Relaxed structures: PdAuSb2

Hydrostatic pressure was applied to PdAuSb2. The atoms and the lattice relaxed at each pressure.

PdAuSb2 (P-3m1), relaxed in PBEsol (VASP):
{"group": "P-3m1", "cell": {"a": 4.258, "c": 5.517}, "sites": [["Au", "1b", 0, 0, 0.5], ["Pd", "1a", 0, 0, 0], ["Sb", "2d", "1/3", "2/3", 0.2252]]}

PdAuSb2 (P-3m1), relaxed in mBEEF (VASP):
{"group": "P-3m1", "cell": {"a": 4.241, "c": 5.514}, "sites": [["Au", "1b", 0, 0, 0.5], ["Pd", "1a", 0, 0, 0], ["Sb", "2d", "1/3", "2/3", 0.2244]]}

PdAuSb2 (P-3m1), at 1 GPa, relaxed in r2SCAN (VASP):
{"group": "P-3m1", "cell": {"a": 4.272, "c": 5.566}, "sites": [["Au", "1b", 0, 0, 0.5], ["Pd", "1a", 0, 0, 0], ["Sb", "2d", "1/3", "2/3", 0.2235]]}

PdAuSb2 (P-3m1), at 1 GPa, relaxed in PBEsol (VASP):
{"group": "P-3m1", "cell": {"a": 4.245, "c": 5.503}, "sites": [["Au", "1b", 0, 0, 0.5], ["Pd", "1a", 0, 0, 0], ["Sb", "2d", "1/3", "2/3", 0.2256]]}

PdAuSb2 (P-3m1), at 1 GPa, relaxed in mBEEF (VASP):
{"group": "P-3m1", "cell": {"a": 4.228, "c": 5.499}, "sites": [["Au", "1b", 0, 0, 0.5], ["Pd", "1a", 0, 0, 0], ["Sb", "2d", "1/3", "2/3", 0.2251]]}

PdAuSb2 (P-3m1), at 2 GPa, relaxed in r2SCAN (VASP):
{"group": "P-3m1", "cell": {"a": 4.258, "c": 5.55}, "sites": [["Au", "1b", 0, 0, 0.5], ["Pd", "1a", 0, 0, 0], ["Sb", "2d", "1/3", "2/3", 0.224]]}

PdAuSb2 (P-3m1), at 2 GPa, relaxed in PBEsol (VASP):
{"group": "P-3m1", "cell": {"a": 4.231, "c": 5.489}, "sites": [["Au", "1b", 0, 0, 0.5], ["Pd", "1a", 0, 0, 0], ["Sb", "2d", "1/3", "2/3", 0.2262]]}

PdAuSb2 (P-3m1), at 2 GPa, relaxed in mBEEF (VASP):
{"group": "P-3m1", "cell": {"a": 4.215, "c": 5.484}, "sites": [["Au", "1b", 0, 0, 0.5], ["Pd", "1a", 0, 0, 0], ["Sb", "2d", "1/3", "2/3", 0.2258]]}

PdAuSb2 (P-3m1), at 4 GPa, relaxed in r2SCAN (VASP):
{"group": "P-3m1", "cell": {"a": 4.233, "c": 5.521}, "sites": [["Au", "1b", 0, 0, 0.5], ["Pd", "1a", 0, 0, 0], ["Sb", "2d", "1/3", "2/3", 0.2251]]}

PdAuSb2 (P-3m1), at 4 GPa, relaxed in PBEsol (VASP):
{"group": "P-3m1", "cell": {"a": 4.207, "c": 5.462}, "sites": [["Au", "1b", 0, 0, 0.5], ["Pd", "1a", 0, 0, 0], ["Sb", "2d", "1/3", "2/3", 0.2271]]}

PdAuSb2 (P-3m1), at 4 GPa, relaxed in mBEEF (VASP):
{"group": "P-3m1", "cell": {"a": 4.191, "c": 5.456}, "sites": [["Au", "1b", 0, 0, 0.5], ["Pd", "1a", 0, 0, 0], ["Sb", "2d", "1/3", "2/3", 0.2266]]}
